Relaxed structures from a DFT study of an O vacancy near the interface of SiO2 on Si(001)

They can include metastable forms and reference structures, such as a clean host or a free molecule. Learned potentials proposed many of the starting structures, and made any amorphous part.

A periodic cell (H12O171Si332), relaxed in HSE06:
515
Lattice="12.1738 12.1738 0 -12.1738 12.1738 0 -0.3008 0.1299 29.8115" pbc="T T T"
O 0.974 8.319 0.027
O 0.973 20.505 0.04
O 5.983 6.061 0.116
Si -2.79 11.26 0.146
Si 9.367 11.259 0.123
O 5.982 18.251 0.133
O -8.312 13.535 0.238
O 3.825 13.543 0.258
Si 2.468 8.944 0.422
Si 2.465 21.131 0.435
O -1.727 10.11 0.519
Si -9.866 13.068 0.52
O -1.739 22.291 0.509
Si 4.49 5.531 0.622
Si 2.272 13.095 0.574
Si -0.251 3.907 0.738
Si -4.705 6.619 0.697
Si -0.442 7.679 0.654
Si -5.032 10.568 0.661
Si 7.129 10.564 0.651
Si -6.846 14.087 0.73
Si 5.303 14.084 0.727
Si 4.492 17.728 0.651
Si -4.708 18.785 0.686
Si -0.444 19.861 0.658
Si -0.25 16.087 0.775
Si -2.601 3.294 0.911
Si -2.593 15.469 0.935
O -2.292 12.495 1.042
O 9.861 12.503 1.009
Si -9.834 10.981 1.714
Si 2.331 10.975 1.705
Si 3.526 7.321 1.821
Si 3.527 19.514 1.839
Si 1.134 2.413 1.921
Si 7.211 8.584 1.947
Si -1.258 21.617 1.944
Si -0.063 5.864 1.995
Si -4.957 8.59 1.957
Si -1.249 9.431 1.952
Si -6.037 12.247 1.959
Si 6.126 12.245 1.951
Si 1.128 14.607 1.982
Si -0.065 18.053 2.01
Si -3.749 4.969 2.056
Si -7.342 15.907 2.078
Si 4.83 15.91 2.083
Si -3.751 17.147 2.062
Si 9.667 13.575 2.229
Si -2.502 13.576 2.252
Si 5.328 7.999 3.244
Si 0.53 10.412 3.19
Si -7.983 11.557 3.169
Si 4.183 11.554 3.164
Si 0.527 22.593 3.186
Si 2.923 3.128 3.308
Si 1.775 6.634 3.265
Si -6.84 8.009 3.256
Si 9.046 9.093 3.345
Si 2.933 15.316 3.336
Si 1.776 18.818 3.278
Si -0.571 1.775 3.438
Si -1.913 5.553 3.4
Si -3.122 9.09 3.352
Si -5.525 16.458 3.425
Si 6.652 16.457 3.423
Si -1.918 17.734 3.409
Si -4.354 12.86 3.466
Si 7.816 12.862 3.452
Si -0.579 13.956 3.475
Si 1.138 8.54 4.555
Si -7.412 9.8 4.647
Si 4.757 9.794 4.637
Si -8.62 13.394 4.57
Si 3.555 13.393 4.575
Si 1.136 20.724 4.559
Si -1.283 3.669 4.69
Si 2.37 4.905 4.72
Si -6.173 6.178 4.652
Si 5.997 6.177 4.651
Si -3.72 10.956 4.691
Si 8.448 10.96 4.682
Si -0.04 12.106 4.743
Si -1.29 15.855 4.708
Si 2.373 17.093 4.738
Si -0.043 24.286 4.734
Si -2.51 7.339 4.775
Si -4.964 14.658 4.805
Si 7.212 14.655 4.8
Si -2.515 19.522 4.777
Si 0.527 4.302 6.048
Si 4.204 5.523 6.04
Si -0.64 7.969 6.03
Si 2.938 9.152 5.984
Si -5.571 10.366 6.026
Si 6.598 10.365 6.018
Si -10.387 12.784 6.024
Si 1.789 12.783 6.029
Si -6.839 14.009 6.029
Si 5.338 14.008 6.029
Si 4.21 17.705 6.049
Si -0.643 20.148 6.031
Si 2.938 21.331 5.986
Si -3.097 3.071 6.079
Si -4.365 6.734 6.067
Si -1.904 11.554 6.064
Si 10.266 11.557 6.055
Si -3.103 15.249 6.09
Si 0.528 16.483 6.058
Si -4.37 18.911 6.067
Si 1.147 2.454 7.371
Si -3.736 4.9 7.413
Si -0.067 6.131 7.393
Si 3.571 7.347 7.381
Si -4.963 8.556 7.417
Si 7.207 8.559 7.415
Si -1.288 9.752 7.428
Si -9.812 10.968 7.387
Si 2.363 10.964 7.387
Si -6.185 12.196 7.384
Si 5.989 12.193 7.382
Si -2.501 13.404 7.405
Si 9.673 13.403 7.402
Si 1.147 14.63 7.374
Si -7.395 15.85 7.386
Si 4.781 15.85 7.386
Si -3.741 17.079 7.419
Si -0.069 18.312 7.399
Si 3.573 19.528 7.386
Si -1.29 21.932 7.425
Si -0.676 1.858 8.744
Si -1.898 5.521 8.749
Si 1.756 6.724 8.749
Si 4.175 11.574 8.75
Si -4.35 12.814 8.736
Si 7.825 12.812 8.733
Si -0.677 14.034 8.746
Si -9.215 15.252 8.741
Si 2.96 15.254 8.742
Si -6.781 7.939 8.773
Si 5.39 7.936 8.769
Si -3.127 9.143 8.776
Si 0.535 10.396 8.762
Si -7.999 11.576 8.751
Si -5.572 16.447 8.759
Si 6.606 16.446 8.756
Si -1.9 17.698 8.752
Si 1.757 18.903 8.752
Si -3.129 21.319 8.774
Si 0.534 22.571 8.761
Si -1.274 3.692 10.105
Si 2.373 4.898 10.111
Si -2.536 7.302 10.133
Si 1.124 8.548 10.09
Si -7.388 9.768 10.117
Si 4.786 9.765 10.113
Si -3.739 10.998 10.098
Si 8.437 10.999 10.097
Si -12.247 12.23 10.117
Si -0.075 12.23 10.117
Si -8.611 13.422 10.093
Si 3.563 13.421 10.09
Si -4.942 14.634 10.112
Si 7.234 14.633 10.111
Si -1.276 15.868 10.106
Si 2.374 17.074 10.111
Si -6.186 18.265 10.132
Si 5.989 18.265 10.13
Si -2.536 19.479 10.136
Si 1.125 20.726 10.093
Si 2.948 9.138 11.436
Si -6.782 14.023 11.445
Si 5.391 14.024 11.441
Si 2.949 21.317 11.442
Si -3.112 3.104 11.46
Si 0.569 4.275 11.469
Si 4.17 5.494 11.517
Si -4.359 6.677 11.504
Si -0.697 7.928 11.452
Si -5.564 10.4 11.459
Si 6.61 10.398 11.454
Si -1.919 11.631 11.452
Si 10.258 11.63 11.452
Si -10.428 12.838 11.481
Si 1.745 12.84 11.477
Si -3.114 15.279 11.462
Si 0.568 16.452 11.468
Si 4.17 17.671 11.516
Si -4.36 18.85 11.505
Si -0.695 20.103 11.454
Si -0.036 6.103 12.799
Si 3.53 7.348 12.844
Si -4.988 8.55 12.777
Si 7.187 8.55 12.775
Si -1.346 9.769 12.757
Si -9.841 10.967 12.767
Si 2.33 10.963 12.756
Si -6.177 12.228 12.825
Si 5.997 12.227 12.818
Si -2.502 13.474 12.818
Si 9.678 13.474 12.815
Si -7.369 15.813 12.848
Si 4.803 15.815 12.844
Si -0.035 18.278 12.802
Si 3.53 19.523 12.847
Si -1.341 21.945 12.76
Si 1.187 2.485 12.89
Si -3.731 4.863 12.912
Si 1.184 14.661 12.886
Si -3.733 17.035 12.915
Si -3.19 9.205 14.106
Si 8.987 9.203 14.104
Si 0.497 10.325 14.073
Si -8.031 11.563 14.127
Si 4.139 11.559 14.113
Si 0.5 22.501 14.083
Si -0.68 1.904 14.203
Si -1.821 5.513 14.173
Si 1.734 6.696 14.236
Si -6.801 7.984 14.155
Si 5.373 7.982 14.15
Si -4.353 12.93 14.163
Si 7.825 12.928 14.152
Si -0.683 14.079 14.199
Si -1.821 17.686 14.174
Si 1.734 18.872 14.24
Si -9.123 15.187 14.287
Si 3.046 15.193 14.282
Si -5.6 16.395 14.281
Si 6.574 16.4 14.274
Si -2.458 7.407 15.414
Si -3.809 11.071 15.429
Si 8.368 11.071 15.421
Si -0.104 12.153 15.398
Si -2.457 19.58 15.414
Si -0.1 24.329 15.41
Si -6.2 6.168 15.479
Si 1.05 8.547 15.539
Si -7.399 9.791 15.535
Si 4.773 9.791 15.524
Si -6.199 18.342 15.477
Si 1.053 20.721 15.549
Si -1.255 3.716 15.624
Si 2.498 4.896 15.593
Si -8.578 13.277 15.633
Si 3.588 13.276 15.611
Si -1.258 15.886 15.623
Si 2.496 17.073 15.599
Si 7.141 14.567 15.743
Si -5.038 14.564 15.762
Si -4.232 6.599 16.635
Si -4.231 18.774 16.634
Si -1.892 11.436 16.705
Si 10.28 11.436 16.708
Si -9.338 9.357 16.805
Si 2.832 9.359 16.792
Si -5.737 10.933 16.771
Si 6.437 10.933 16.755
Si -10.398 12.277 16.798
Si 1.771 12.276 16.783
Si -3.291 3.561 16.875
Si 0.676 4.322 16.918
Si -0.924 8.46 16.862
Si -3.291 15.736 16.881
Si 0.67 16.495 16.918
Si -0.925 20.633 16.867
Si 4.303 5.578 16.998
Si -6.651 13.216 17.037
Si 5.525 13.218 16.991
Si 4.305 17.753 17.005
O -3.884 5.072 17.106
O -3.882 17.248 17.109
O -1.434 9.956 17.228
O -1.439 22.129 17.23
O -9.85 10.822 17.306
O 2.322 10.824 17.294
O 0.396 5.772 17.6
O 0.371 17.939 17.602
H -7.385 16.528 17.7
H 4.793 16.526 17.702
O -4.321 7.635 17.891
H -2.13 12.317 17.879
H 10.035 12.314 17.882
O -4.322 19.813 17.888
O 3.079 8.428 18.129
O 6.881 10.165 18.149
O 3.09 20.602 18.143
O 1.034 3.338 18.169
O -5.292 10.16 18.161
O -10.902 12.936 18.196
O 1.256 12.934 18.178
O 1.032 15.513 18.169
O -2.955 3.115 18.415
O -0.836 7.84 18.369
O -2.952 15.294 18.422
O -0.84 20.016 18.375
Si 4.149 7.309 18.628
Si 4.158 19.481 18.644
Si -0.476 6.347 18.828
Si -5.134 8.682 18.803
Si 7.031 8.686 18.792
Si -0.485 18.521 18.837
O 5.545 8.075 18.932
Si 1.575 2.094 19.038
O -1.812 5.47 18.976
O -6.62 8.07 18.956
Si 1.567 14.259 19.028
O -1.829 17.658 19.004
Si 4.583 13.511 19.202
O -8.991 14.381 19.245
O 3.177 14.36 19.224
Si -7.6 13.509 19.267
Si -2.512 4.154 19.585
Si -2.52 16.33 19.599
O 4.29 12.025 19.82
O -7.933 12.041 19.9
O 3.724 6.738 20.109
O 3.727 18.904 20.123
O 0.393 6.34 20.167
O -4.321 8.832 20.187
O 7.825 8.831 20.187
O 5.601 14.295 20.189
O 0.399 18.513 20.167
O -6.595 14.268 20.285
O 0.77 1.975 20.437
O -3.772 4.644 20.438
O 0.758 14.137 20.424
O -3.792 16.796 20.45
O -1.42 3.414 20.479
O -1.422 15.594 20.487
H 2.101 11.029 20.639
H -10.104 11.056 20.756
O -6.101 17.917 20.814
O 6.079 17.908 20.8
H 2.39 7.951 21.062
O 8.729 11.139 21.13
Si 3.437 11.419 21.085
O 10.57 13.053 21.129
O 7.972 13.62 21.063
H 2.405 20.161 21.051
Si -0.652 2.197 21.172
O -3.456 11.147 21.161
Si -8.747 11.398 21.172
O -1.621 13.071 21.159
O -4.232 13.619 21.17
Si -0.651 14.377 21.178
Si 4.701 6.389 21.374
Si 4.704 18.529 21.381
Si -4.907 4.919 21.526
Si -4.052 9.693 21.53
Si 8.112 9.699 21.521
Si 6.533 14.193 21.504
Si -4.916 17.1 21.543
Si 9.096 12.614 21.645
Si -5.669 14.2 21.609
Si 0.534 19.159 21.637
Si 0.525 6.951 21.65
O 1.702 8.048 21.726
O -7.983 10.071 21.688
O 4.19 10.14 21.723
Si -3.083 12.615 21.698
O 1.696 20.271 21.69
O -0.858 19.859 22.035
O -0.859 7.657 22.063
O -5.477 15.709 22.146
O 6.72 15.683 22.098
O -7.13 7.681 22.227
O 5.046 7.733 22.182
O 3.333 12.568 22.224
O 3.973 5.289 22.298
O -5.463 9.797 22.296
O 6.711 9.838 22.298
O 3.995 17.394 22.279
O -8.799 12.461 22.394
O -2.989 9.019 22.52
O -3.007 21.186 22.51
O 0.778 5.682 22.62
Si -6.946 9.244 22.593
Si 5.229 9.283 22.595
O 5.848 13.256 22.643
O 0.806 17.917 22.633
O -0.409 2.644 22.705
O -0.373 14.839 22.702
O -4.406 5.81 22.781
O -6.346 13.311 22.798
O -4.392 17.997 22.784
O -8.339 14.911 23.104
O -2.209 4.561 23.205
Si -1.795 8.227 23.231
Si 4.332 13.324 23.236
O 3.916 14.875 23.232
O -2.193 16.735 23.185
Si -1.796 20.411 23.21
O -3.131 12.698 23.313
O 9.006 12.725 23.258
Si -7.885 13.382 23.343
Si 3.857 4.274 23.546
Si 3.885 16.436 23.576
Si -1.174 3.501 23.844
Si -1.142 15.698 23.837
Si -3.224 5.631 23.869
Si -3.199 17.807 23.858
O -2.45 7.023 24.099
O -2.422 19.197 24.084
Si 1.065 5.319 24.156
O -0.906 9.126 24.248
O -7.183 9.446 24.187
O 4.998 9.431 24.198
Si 1.097 17.533 24.163
O -0.917 21.321 24.223
O 2.461 4.548 24.293
O 2.469 16.717 24.278
O -0.86 12.402 24.492
O 11.261 12.388 24.458
Si -2.297 13.119 24.62
Si 9.825 13.107 24.587
O -7.126 16.697 24.621
O 5.061 16.781 24.639
O -2.072 2.514 24.748
O -0.083 4.316 24.711
O 4.241 12.62 24.699
O -2.024 14.703 24.749
O -0.072 16.543 24.704
O -8.059 12.927 24.904
O 1.111 6.682 25.001
O -10.511 12.001 24.993
O 1.7 11.983 24.983
O 1.192 18.886 25.024
O 4.815 7.054 25.125
O 4.749 19.295 25.242
O -3.767 5.095 25.283
O -3.722 17.258 25.276
Si 5.436 8.507 25.457
Si -6.769 8.575 25.49
O 7.056 8.499 25.626
Si -12.001 12.136 25.61
Si 0.23 12.134 25.637
O -5.146 8.534 25.657
Si 4.981 5.611 25.819
Si 3.088 12.26 25.779
Si -1.013 21.527 25.835
Si -0.99 9.342 25.859
Si -9.25 12.466 25.935
O 9.038 12.622 25.889
O -3.072 12.657 25.936
Si 4.949 17.826 25.869
O -2.58 9.388 26.136
O -2.598 21.564 26.115
O -0.237 10.718 26.311
O -0.282 22.904 26.3
Si 1.123 7.32 26.48
Si 1.151 19.586 26.477
O 2.239 20.786 26.532
O 0.265 1.283 26.589
O 2.27 8.457 26.551
Si 8.065 9.261 26.643
O 0.328 13.46 26.604
O -0.305 20.292 26.625
O -5.875 5.766 26.732
O -0.294 8.1 26.656
Si -4.099 9.274 26.654
O 3.294 10.973 26.729
Si -4.385 17.243 26.74
O -5.85 17.909 26.689
Si -4.418 5.08 26.753
O 3.747 5.215 26.755
O -4.676 10.776 26.839
O 7.46 10.752 26.835
O 2.917 13.543 26.761
O 3.715 17.36 26.779
O 4.811 8.963 26.883
O -7.396 9.143 26.87
O -8.944 11.161 26.866
Si -3.858 12.115 27.215
Si 8.278 12.1 27.192
O -4.693 15.736 27.215
O 7.443 15.744 27.215
Si 3.317 9.453 27.271
Si -8.894 9.596 27.29
Si -10.517 13.946 27.356
O 1.938 3.4 27.526
O 1.404 6.082 27.518
Si 1.569 14.092 27.482
O 1.758 15.718 27.626
O 1.443 18.401 27.565
Si 2.537 4.917 27.766
O -3.443 5.888 27.768
O -4.869 13.223 27.789
O 7.282 13.221 27.769
Si 2.5 17.173 27.811
O -3.43 18.062 27.763
O -4.016 20.645 28.048
O -4.017 8.478 28.056
O -2.824 11.74 28.396
O 9.322 11.73 28.368
Si -4.858 14.701 28.435
Si 7.287 14.696 28.424
Si -3.438 7.156 28.809
O -10.781 13.287 28.828
Si -3.433 19.327 28.805
O -9.165 9.417 28.878
O 3.019 9.384 28.862
O 1.285 13.398 28.918
H -0.148 4.274 29.139
O 3.181 5.113 29.246
H -6.12 10.49 29.23
H 6.033 10.483 29.226
H -0.156 16.447 29.175
O -1.913 7.429 29.349
O -6.25 14.778 29.273
O 5.9 14.766 29.271
O 3.17 17.338 29.28
O -3.588 14.995 29.379
O 8.56 14.992 29.366
O -1.911 19.604 29.351
